Relaxed structures from a DFT study of a Si dangling bond (backed by two O and one Si) near the interface of SiO2 on Si(001) (model 2)

They can include metastable forms and reference structures, such as a clean host or a free molecule. Learned potentials proposed many of the starting structures, and made any amorphous part.

A reaction's end (FH7O84Si167), relaxed in r2SCAN:
259
Lattice="12.1738 0 0 0 12.1738 0 0.0833 -0.0539 29.9199" pbc="T T T"
H 12.119 8.182 0.054
Si 9.065 6.95 0.208
Si 7.024 10.747 0.537
Si 4.102 5.247 0.662
O 7.847 7.935 0.657
Si 0.927 0.41 0.817
O 8.599 5.577 0.93
O 3.857 6.799 1.049
H 3.521 1.231 1.117
Si 10.059 3.009 1.094
Si 11.161 7.756 1.089
O 2.039 11.423 1.134
Si 4.907 1.76 1.217
Si 0.021 4.096 1.217
Si 10.905 11.643 1.258
Si 7.311 8.841 1.935
O 2.982 9.099 1.877
Si 6.144 0.054 2.208
Si 8.73 4.59 2.231
Si 1.13 2.335 2.296
Si 4.733 3.759 2.365
Si 3.536 7.649 2.406
Si 2.509 10.564 2.445
Si 9.918 1.149 2.482
Si 12.051 6.067 2.459
Si 10.99 9.654 2.462
Si 6.735 4.271 3.531
Si 5.583 7.997 3.498
Si 7.926 0.659 3.631
Si 9.027 9.185 3.615
Si 4.35 11.495 3.607
Si 2.955 3.004 3.676
Si 1.793 6.674 3.698
Si 10.271 5.456 3.818
Si 0.634 10.221 3.822
Si 11.645 1.811 3.873
Si 6.125 6.125 4.891
Si 3.677 1.161 4.969
Si 7.306 2.475 4.986
Si 2.389 4.837 5.046
Si 9.634 7.347 5.039
Si 4.934 9.711 5.007
Si 8.488 10.99 5.011
Si 0.048 12.104 5.124
Si 10.97 3.654 5.155
Si 1.219 8.427 5.161
Si 5.487 1.825 6.344
Si 4.288 5.477 6.304
Si 1.896 0.56 6.411
Si 9.11 3.031 6.421
Si 7.852 6.701 6.398
Si 11.498 7.884 6.425
Si 3.101 9.089 6.395
Si 6.7 10.355 6.395
Si 10.334 11.535 6.394
Si 0.616 4.268 6.482
Si 6.094 0.005 7.731
Si 4.884 3.656 7.709
Si 3.678 7.27 7.741
Si 9.738 1.187 7.753
Si 1.254 2.395 7.764
Si 8.497 4.871 7.758
Si 12.14 6.088 7.812
Si 7.274 8.529 7.761
Si 10.935 9.723 7.772
Si 2.482 10.914 7.765
Si 7.92 0.577 9.102
Si 11.588 1.768 9.105
Si 3.073 3.033 9.108
Si 6.688 4.246 9.121
Si 10.316 5.459 9.147
Si 1.831 6.714 9.116
Si 5.462 7.915 9.128
Si 9.104 9.119 9.115
Si 0.62 10.325 9.103
Si 4.291 11.561 9.112
Si 10.948 3.59 10.443
Si 2.45 4.873 10.445
Si 3.666 1.191 10.479
Si 7.289 2.381 10.455
Si 6.101 6.099 10.472
Si 9.721 7.319 10.48
Si 1.225 8.536 10.503
Si 4.869 9.752 10.492
Si 8.524 10.941 10.486
Si 12.192 12.121 10.501
Si 9.127 2.947 11.793
Si 0.608 4.24 11.76
Si 4.276 5.488 11.814
Si 7.912 6.732 11.848
Si 11.537 7.945 11.841
Si 6.697 10.363 11.843
Si 1.857 0.549 11.861
Si 5.482 1.775 11.851
Si 3.044 9.181 11.871
Si 10.36 11.496 11.868
Si 1.238 2.425 13.11
Si 4.894 3.641 13.145
Si 8.518 4.814 13.06
Si 12.134 6.067 13.085
Si 9.711 1.129 13.207
Si 3.696 7.338 13.155
Si 7.354 8.601 13.228
Si 10.972 9.72 13.329
Si 6.037 12.122 13.265
Si 2.431 10.941 13.354
Si 11.6 1.789 14.443
Si 10.302 5.414 14.418
Si 1.788 6.733 14.358
Si 3.067 3.017 14.46
Si 6.75 4.228 14.464
Si 5.525 7.977 14.534
Si 7.872 0.511 14.603
Si 9.132 9.161 14.726
Si 0.595 10.349 14.769
Si 4.272 11.504 14.758
Si 2.471 4.935 15.643
Si 6.35 6.145 15.739
Si 7.397 2.445 15.839
Si 10.962 3.597 15.76
Si 9.425 7.072 15.83
Si 3.662 1.296 15.95
Si 12.155 0.153 16.024
Si 1.158 8.343 15.958
Si 4.888 9.603 16.161
Si 8.504 11.004 16.188
O 7.912 6.51 16.322
Si 4.157 5.982 16.902
Si 0.583 4.464 16.954
Si 11.492 7.277 17.119
Si 5.548 2.042 17.177
Si 9.339 2.641 17.177
Si 10.107 0.315 17.257
Si 1.804 0.919 17.345
H 6.328 7.826 17.303
Si 3.216 8.198 17.266
O 12.128 5.848 17.607
H 5.955 7.237 17.592
Si 6.768 10.076 17.646
O 5.321 3.404 18.036
H 2.17 11.959 18.231
O 5.975 0.937 18.277
Si 1.478 3.006 18.517
O 11.346 8.097 18.509
O 9.138 3.453 18.619
Si 4.26 4.462 18.654
O 3.024 8.431 18.889
O 2.904 3.638 19.029
Si 5.982 11.721 19.076
O 9.912 10.185 19.162
O 8.857 7.865 19.413
Si 10.468 11.685 19.413
Si 7.347 8.493 19.465
Si 10.266 8.668 19.54
O 4.479 11.434 19.617
O 6.281 7.294 19.719
O 0.515 2.907 19.817
O 12.034 11.704 19.882
O 4.894 5.043 20.023
Si 8.913 3.29 20.222
O 6.962 11.854 20.351
O 7.91 2.059 20.47
Si 2.918 8.319 20.504
O 9.601 0.089 20.655
Si 5.359 6.415 20.734
O 2.294 0.076 20.821
F 7.299 9.319 20.827
O 10.325 2.958 20.93
O 1.419 7.902 20.936
O 8.239 4.564 20.977
O 10.981 8.687 20.976
Si 3.609 11.3 20.969
Si 8.102 0.566 21.053
O 4.029 7.278 21.084
Si 11.898 2.771 21.209
O 3.187 9.761 21.158
Si 0.721 12.126 21.201
Si 12.184 7.913 21.731
O 0.11 1.32 21.804
O 11.686 6.381 21.817
O 6.247 5.95 22.011
O 4.511 11.709 22.235
O 0.146 3.865 22.3
Si 7.337 4.784 22.325
O 0.651 10.985 22.317
H 7.965 0.497 22.509
O 6.632 3.378 22.752
Si 12.007 5.296 22.957
O 0.115 8.63 23.19
O 8.246 5.228 23.596
Si 12.218 10.206 23.577
O 4.966 1.57 23.744
O 1.147 5.811 23.721
Si 4.582 0.007 23.772
O 10.707 10.746 23.796
O 10.817 5.287 24.031
Si 6.121 2.626 24.096
O 3.131 11.927 24.441
Si 9.423 4.782 24.622
O 5.696 11.392 24.619
O 9.535 3.166 24.724
O 8.197 10.647 24.764
O 7.32 1.832 24.858
O 0.958 10.488 24.891
O 3.24 5.219 25
O 5.614 6.352 24.963
O 6.319 8.877 24.954
Si 9.718 11.092 25.029
O 5.493 3.744 25.067
O 9.666 0.533 25.245
Si 1.657 5.41 25.186
Si 6.719 10.391 25.342
Si 8.831 1.907 25.45
Si 4.745 5.095 25.492
Si 2.382 10.977 25.506
O 0.979 3.981 25.598
Si 6.049 7.602 25.888
O 3.312 9.708 25.886
O 9.204 5.45 26.083
O 1.292 6.621 26.203
O 10.291 10.167 26.225
O 2.917 2.46 26.548
O 7.383 7.249 26.73
O 0.454 1.557 26.808
Si 1.38 2.913 26.757
O 4.856 7.906 26.937
O 2.147 11.749 26.904
O 8.775 2.237 27.029
O 6.668 10.54 26.975
O 4.723 5.15 27.11
H 3.625 2.647 27.174
Si 8.277 6.022 27.278
Si 3.731 8.998 27.29
O 12.019 8.504 27.495
Si 1.093 7.433 27.592
Si 11.121 9.872 27.569
Si 0.892 0.234 27.671
O 7.301 4.813 27.76
O 11.99 11.216 27.844
O 2.425 8.3 27.938
O 5.431 2.913 28.076
O 1.14 3.695 28.136
Si 5.766 4.507 28.148
O 5.505 0.294 28.263
O 4.417 10.056 28.321
Si 5.833 10.867 28.354
O 9.276 0.149 28.495
Si 8.875 1.719 28.54
O 9.155 6.586 28.523
O 0.916 6.28 28.735
O 10.001 9.782 28.763
Si 5.862 1.674 29.041
O 1.255 0.751 29.167
O 7.455 1.822 29.301
Si 1.306 4.786 29.294
O 9.879 2.643 29.404
O 5.486 5.125 29.606
Si 9.388 11.091 29.583
O 2.877 4.716 29.748

A reaction's end (FH7O84Si167), relaxed in HSE06:
259
Lattice="12.1738 0 0 0 12.1738 0 0.0833 -0.0539 29.9199" pbc="T T T"
H 12.1 8.159 0.073
Si 9.049 6.94 0.239
Si 7.024 10.747 0.555
Si 4.104 5.255 0.691
O 7.84 7.933 0.686
Si 0.932 0.4 0.835
O 8.586 5.579 0.977
Si 10.045 3.008 1.111
O 3.895 6.806 1.091
Si 11.146 7.746 1.115
H 3.525 1.228 1.191
Si 0.006 4.095 1.238
O 2.046 11.428 1.173
Si 4.912 1.757 1.262
Si 10.91 11.635 1.284
O 2.988 9.101 1.91
Si 7.312 8.846 1.958
Si 6.154 0.049 2.234
Si 1.128 2.336 2.304
Si 8.732 4.588 2.267
Si 4.739 3.764 2.391
Si 3.546 7.655 2.437
Si 9.923 1.147 2.499
Si 12.046 6.064 2.484
Si 10.994 9.648 2.487
Si 2.516 10.564 2.475
Si 5.591 8.008 3.527
Si 6.737 4.271 3.559
Si 9.03 9.189 3.634
Si 4.359 11.496 3.63
Si 7.934 0.66 3.653
Si 2.954 3.005 3.686
Si 1.794 6.676 3.713
Si 10.274 5.457 3.844
Si 0.637 10.219 3.842
Si 11.649 1.813 3.884
Si 6.133 6.13 4.909
Si 3.68 1.165 4.98
Si 7.31 2.476 5.004
Si 4.943 9.718 5.033
Si 8.495 10.994 5.029
Si 2.392 4.838 5.056
Si 9.638 7.353 5.056
Si 0.05 12.106 5.135
Si 10.977 3.653 5.169
Si 1.225 8.427 5.179
Si 4.293 5.481 6.311
Si 1.897 0.564 6.418
Si 5.487 1.83 6.355
Si 9.116 3.033 6.432
Si 7.859 6.706 6.413
Si 11.502 7.888 6.438
Si 3.106 9.094 6.41
Si 6.709 10.363 6.415
Si 10.339 11.539 6.408
Si 0.621 4.272 6.492
Si 6.099 0.015 7.741
Si 4.886 3.662 7.715
Si 3.684 7.271 7.747
Si 9.743 1.194 7.762
Si 1.256 2.399 7.769
Si 8.507 4.874 7.765
Si 12.146 6.091 7.819
Si 7.283 8.534 7.772
Si 10.942 9.729 7.783
Si 2.486 10.922 7.774
Si 7.926 0.587 9.107
Si 11.59 1.779 9.112
Si 3.073 3.04 9.11
Si 6.694 4.25 9.12
Si 1.837 6.717 9.118
Si 5.469 7.918 9.13
Si 9.113 9.122 9.124
Si 0.626 10.335 9.111
Si 4.295 11.575 9.117
Si 10.323 5.464 9.152
Si 2.448 4.876 10.448
Si 3.674 1.209 10.484
Si 7.295 2.392 10.458
Si 10.95 3.6 10.452
Si 6.11 6.1 10.466
Si 9.732 7.32 10.486
Si 1.231 8.538 10.499
Si 4.874 9.761 10.481
Si 8.533 10.951 10.483
Si 12.201 12.137 10.501
Si 9.126 2.962 11.799
Si 0.605 4.252 11.773
Si 4.285 5.483 11.798
Si 7.918 6.731 11.844
Si 11.551 7.944 11.844
Si 6.7 10.375 11.827
Si 1.865 0.572 11.861
Si 5.491 1.795 11.856
Si 3.05 9.192 11.852
Si 10.371 11.508 11.859
Si 1.252 2.446 13.123
Si 8.51 4.822 13.077
Si 12.128 6.071 13.111
Si 3.702 7.338 13.113
Si 9.721 1.141 13.195
Si 4.912 3.662 13.159
Si 7.359 8.609 13.197
Si 6.037 12.13 13.248
Si 10.99 9.73 13.309
Si 2.437 10.952 13.329
Si 1.816 6.738 14.338
Si 11.605 1.801 14.436
Si 10.28 5.423 14.447
Si 3.087 3.045 14.473
Si 6.752 4.263 14.51
Si 5.527 7.966 14.483
Si 7.879 0.522 14.572
Si 9.14 9.173 14.678
Si 0.611 10.361 14.747
Si 4.269 11.507 14.731
Si 2.549 4.989 15.66
Si 7.404 2.435 15.834
Si 10.981 3.602 15.768
Si 6.37 6.21 15.777
Si 9.413 7.12 15.836
Si 3.664 1.292 15.934
Si 1.184 8.351 15.918
Si 12.162 0.158 16.005
Si 4.86 9.571 16.087
Si 8.497 10.994 16.125
O 7.879 6.665 16.402
Si 0.62 4.503 16.931
Si 4.237 6.045 16.977
Si 11.515 7.309 17.064
Si 10.108 0.274 17.225
Si 5.56 1.987 17.169
Si 9.353 2.603 17.165
Si 1.798 0.951 17.332
Si 3.214 8.22 17.257
Si 6.748 9.985 17.501
O 12.124 5.874 17.56
O 5.32 3.345 18.025
O 5.978 0.846 18.24
H 2.167 12.002 18.227
O 11.406 8.162 18.435
Si 1.484 3.047 18.507
O 9.116 3.373 18.619
Si 4.3 4.431 18.655
O 2.981 8.498 18.861
O 2.919 3.653 19.011
Si 5.999 11.611 19.01
O 8.907 7.785 19.244
Si 7.381 8.398 19.234
O 9.891 10.149 19.167
Si 10.474 11.643 19.383
Si 10.283 8.625 19.47
O 6.287 7.238 19.557
O 4.521 11.341 19.618
O 0.52 2.986 19.807
O 12.039 11.671 19.842
O 4.957 4.979 20.022
Si 8.905 3.215 20.221
O 7.035 11.711 20.256
H 7.407 9.309 20.409
O 7.894 1.987 20.485
Si 2.919 8.303 20.471
O 9.623 0.061 20.627
Si 5.401 6.399 20.65
O 2.308 0.006 20.771
O 10.328 2.888 20.902
O 1.426 7.869 20.915
O 10.961 8.586 20.92
Si 8.106 0.478 21.01
O 8.253 4.495 20.974
O 4.043 7.232 20.954
Si 3.629 11.247 20.961
Si 11.904 2.764 21.187
O 3.193 9.718 21.176
Si 0.736 12.096 21.153
O 0.165 1.312 21.732
Si 12.187 7.873 21.7
H 6.635 9.304 21.676
O 11.711 6.34 21.821
O 6.315 5.986 21.927
O 4.503 11.721 22.22
O 0.095 3.828 22.326
Si 7.341 4.778 22.299
F 5.977 9.107 22.302
O 0.618 10.986 22.29
H 7.93 0.353 22.457
O 6.584 3.407 22.74
Si 11.996 5.267 22.978
O 0.093 8.625 23.139
O 8.247 5.204 23.578
Si 12.21 10.193 23.55
O 4.975 1.551 23.739
O 1.139 5.766 23.743
Si 4.59 -0.011 23.763
O 10.701 10.725 23.806
O 10.802 5.298 24.047
Si 6.105 2.633 24.083
O 3.145 11.903 24.44
Si 9.408 4.786 24.632
O 5.705 11.376 24.61
O 7.326 1.862 24.831
O 9.542 3.176 24.761
O 0.97 10.463 24.849
O 8.195 10.631 24.788
O 3.227 5.226 25.04
O 5.609 6.343 24.987
O 6.326 8.867 25.041
Si 9.714 11.088 25.036
O 5.461 3.733 25.061
O 9.651 0.532 25.224
Si 1.644 5.401 25.217
Si 6.715 10.389 25.368
Si 8.824 1.908 25.452
Si 4.737 5.087 25.506
Si 2.375 10.962 25.492
O 0.972 3.98 25.65
Si 6.026 7.582 25.935
O 3.294 9.699 25.907
O 9.163 5.462 26.085
O 1.265 6.624 26.213
O 10.295 10.185 26.242
O 2.901 2.435 26.57
Si 1.377 2.905 26.797
O 7.338 7.218 26.803
O 0.439 1.561 26.856
O 2.114 11.745 26.877
O 8.757 2.201 27.037
O 4.811 7.874 26.957
O 6.655 10.586 26.995
O 4.734 5.128 27.122
H 3.618 2.621 27.182
Si 8.257 5.999 27.313
Si 3.708 8.985 27.306
O 11.998 8.501 27.511
Si 1.07 7.431 27.603
Si 11.111 9.874 27.587
Si 0.887 0.223 27.687
O 7.299 4.775 27.794
O 11.989 11.207 27.871
O 2.397 8.3 27.953
O 5.405 2.898 28.113
O 1.17 3.685 28.18
Si 5.76 4.485 28.17
O 5.446 0.281 28.317
O 4.415 10.03 28.334
Si 5.814 10.866 28.375
O 9.29 0.154 28.536
Si 8.857 1.712 28.555
O 9.139 6.557 28.557
O 0.897 6.274 28.741
O 9.993 9.787 28.779
Si 5.836 1.658 29.074
O 1.269 0.718 29.184
O 7.432 1.786 29.303
Si 1.297 4.794 29.323
O 9.835 2.657 29.426
O 5.47 5.114 29.619
Si 9.39 11.09 29.61
O 2.854 4.752 29.811

A reaction's end (FH7O84Si167), relaxed in HSE06:
259
Lattice="12.1738 0 0 0 12.1738 0 0.0833 -0.0539 29.9199" pbc="T T T"
H 12.099 8.162 0.073
Si 9.048 6.943 0.231
Si 7.029 10.745 0.556
Si 4.108 5.253 0.684
O 7.835 7.924 0.693
Si 0.932 0.404 0.839
O 8.598 5.57 0.956
Si 10.052 3.007 1.111
O 3.891 6.801 1.089
Si 11.144 7.748 1.113
H 3.526 1.227 1.171
Si 4.913 1.755 1.248
Si 0.011 4.097 1.239
O 2.044 11.428 1.172
Si 10.911 11.638 1.286
O 2.986 9.099 1.908
Si 7.311 8.844 1.961
Si 6.153 0.049 2.23
Si 1.129 2.337 2.308
Si 8.734 4.588 2.257
Si 4.741 3.759 2.383
Si 3.544 7.653 2.435
Si 9.922 1.148 2.5
Si 12.045 6.067 2.483
Si 10.991 9.648 2.486
Si 2.514 10.562 2.474
Si 5.588 8.007 3.527
Si 6.738 4.271 3.552
Si 9.028 9.188 3.636
Si 4.357 11.495 3.627
Si 7.931 0.66 3.651
Si 2.957 3.005 3.685
Si 1.792 6.675 3.714
Si 10.271 5.457 3.841
Si 0.635 10.218 3.842
Si 11.648 1.813 3.886
Si 6.13 6.127 4.906
Si 3.679 1.164 4.98
Si 7.308 2.476 5.002
Si 4.939 9.717 5.032
Si 8.492 10.993 5.029
Si 2.39 4.836 5.056
Si 9.635 7.351 5.056
Si 0.048 12.105 5.136
Si 10.972 3.654 5.17
Si 1.222 8.426 5.179
Si 4.29 5.478 6.311
Si 1.895 0.562 6.42
Si 5.486 1.828 6.355
Si 9.112 3.031 6.433
Si 7.854 6.702 6.413
Si 11.499 7.885 6.439
Si 3.103 9.092 6.41
Si 6.705 10.36 6.414
Si 10.336 11.537 6.409
Si 0.619 4.269 6.492
Si 6.095 0.012 7.742
Si 4.882 3.658 7.717
Si 3.68 7.269 7.747
Si 9.74 1.19 7.764
Si 1.253 2.396 7.771
Si 8.5 4.871 7.767
Si 12.142 6.087 7.82
Si 7.278 8.53 7.772
Si 10.938 9.726 7.783
Si 2.483 10.919 7.775
Si 7.922 0.582 9.109
Si 11.587 1.774 9.115
Si 3.069 3.036 9.114
Si 6.688 4.247 9.124
Si 1.833 6.713 9.119
Si 5.464 7.915 9.131
Si 9.109 9.118 9.124
Si 0.622 10.33 9.112
Si 4.292 11.571 9.119
Si 10.318 5.458 9.153
Si 3.669 1.202 10.489
Si 7.288 2.386 10.46
Si 10.944 3.594 10.456
Si 2.443 4.873 10.451
Si 6.101 6.098 10.47
Si 9.727 7.315 10.485
Si 1.226 8.534 10.502
Si 4.87 9.756 10.485
Si 8.528 10.944 10.486
Si 12.197 12.131 10.505
Si 9.118 2.952 11.803
Si 0.6 4.248 11.775
Si 4.276 5.481 11.806
Si 7.911 6.729 11.843
Si 11.545 7.937 11.845
Si 6.696 10.368 11.832
Si 1.861 0.562 11.867
Si 5.487 1.788 11.861
Si 3.045 9.186 11.857
Si 10.365 11.5 11.862
Si 1.246 2.439 13.121
Si 8.502 4.818 13.072
Si 12.123 6.066 13.114
Si 3.691 7.335 13.126
Si 9.711 1.128 13.201
Si 4.905 3.657 13.161
Si 7.352 8.601 13.204
Si 10.983 9.72 13.312
Si 2.433 10.941 13.339
Si 6.035 12.123 13.256
Si 11.599 1.79 14.432
Si 10.271 5.415 14.442
Si 1.803 6.736 14.355
Si 3.078 3.038 14.473
Si 6.747 4.26 14.507
Si 5.521 7.959 14.493
Si 7.873 0.508 14.589
Si 9.134 9.164 14.685
Si 4.269 11.497 14.74
Si 0.602 10.345 14.752
Si 2.542 4.98 15.664
Si 7.403 2.437 15.832
Si 10.971 3.593 15.758
Si 6.359 6.199 15.785
Si 9.402 7.106 15.835
Si 3.657 1.287 15.932
Si 1.161 8.342 15.947
Si 12.152 0.144 15.997
Si 4.863 9.561 16.104
Si 8.491 10.975 16.15
O 7.87 6.656 16.407
Si 0.608 4.486 16.923
Si 4.229 6.027 16.992
Si 11.483 7.285 17.09
Si 10.106 0.272 17.228
Si 5.556 1.988 17.16
Si 9.351 2.599 17.167
Si 1.79 0.924 17.322
Si 3.21 8.211 17.262
Si 6.742 9.965 17.546
O 12.113 5.853 17.562
O 5.321 3.332 18.041
O 5.995 0.829 18.195
H 2.163 11.978 18.22
Si 1.462 3.013 18.486
O 11.322 8.089 18.481
O 9.138 3.372 18.624
Si 4.278 4.399 18.663
O 2.994 8.504 18.867
O 2.9 3.608 18.987
Si 6.013 11.622 19.016
O 9.924 10.17 19.167
Si 7.284 8.343 19.288
O 6.281 7.071 19.443
O 8.839 7.859 19.399
Si 10.496 11.664 19.39
Si 10.254 8.647 19.528
O 4.53 11.387 19.624
O 0.506 2.955 19.79
O 12.063 11.702 19.848
O 4.875 4.928 20.067
Si 8.925 3.228 20.228
O 7.06 11.764 20.235
O 7.914 2.01 20.508
Si 2.953 8.316 20.476
O 9.649 0.086 20.633
Si 5.398 6.348 20.621
F 7.001 9.152 20.634
O 2.329 0.021 20.8
O 10.341 2.908 20.925
O 1.464 7.884 20.936
O 11 8.639 20.946
Si 8.128 0.494 21.016
O 8.272 4.515 20.969
O 4.101 7.268 20.953
Si 3.654 11.266 20.97
Si 11.918 2.77 21.19
O 3.241 9.728 21.183
Si 0.753 12.114 21.168
Si 12.218 7.899 21.711
O 0.183 1.326 21.757
O 11.729 6.369 21.815
O 6.322 5.984 21.906
O 4.538 11.702 22.239
O 0.133 3.855 22.302
Si 7.354 4.785 22.292
O 0.631 10.992 22.294
H 7.949 0.358 22.462
O 6.593 3.415 22.729
H 9.066 8.179 22.885
Si 12.011 5.285 22.963
H 8.348 8.19 23.074
O 0.127 8.637 23.159
O 8.245 5.202 23.582
Si 12.224 10.207 23.559
O 4.987 1.565 23.735
O 1.144 5.783 23.744
Si 4.606 0.004 23.772
O 10.714 10.735 23.81
O 10.807 5.3 24.02
Si 6.119 2.647 24.076
O 3.158 11.925 24.446
Si 9.42 4.793 24.624
O 5.718 11.392 24.623
O 7.339 1.877 24.826
O 9.559 3.184 24.763
O 8.207 10.643 24.804
O 0.98 10.491 24.858
O 3.228 5.226 25.036
O 5.601 6.359 24.963
O 6.326 8.878 24.978
Si 9.728 11.097 25.039
O 5.473 3.747 25.053
O 9.663 0.541 25.225
Si 1.646 5.405 25.214
Si 6.725 10.392 25.365
Si 8.837 1.918 25.451
Si 4.741 5.097 25.496
Si 2.386 10.985 25.499
O 0.973 3.983 25.641
Si 6.036 7.599 25.899
O 3.305 9.718 25.905
O 9.184 5.472 26.078
O 1.269 6.623 26.217
O 10.312 10.194 26.244
O 2.902 2.446 26.576
Si 1.375 2.913 26.795
O 7.356 7.236 26.753
O 0.442 1.566 26.857
O 4.837 7.904 26.936
O 2.128 11.761 26.887
O 8.764 2.208 27.036
O 6.654 10.549 26.994
O 4.742 5.143 27.111
H 3.618 2.64 27.186
Si 8.265 6.02 27.292
Si 3.721 8.998 27.3
O 12.014 8.509 27.515
Si 1.083 7.435 27.604
Si 11.124 9.881 27.59
Si 0.895 0.233 27.693
O 7.303 4.801 27.776
O 2.417 8.298 27.942
O 12.002 11.212 27.877
O 5.421 2.908 28.101
O 1.159 3.699 28.174
Si 5.768 4.497 28.16
O 5.48 0.284 28.298
O 4.417 10.039 28.339
Si 5.824 10.863 28.375
O 9.288 0.155 28.533
O 9.132 6.583 28.544
Si 8.866 1.716 28.554
O 0.909 6.285 28.748
O 10.003 9.791 28.779
Si 5.849 1.665 29.062
O 1.271 0.731 29.19
O 7.443 1.803 29.305
Si 1.301 4.799 29.322
O 9.851 2.653 29.424
O 5.474 5.12 29.611
Si 9.394 11.092 29.609
O 2.862 4.745 29.8
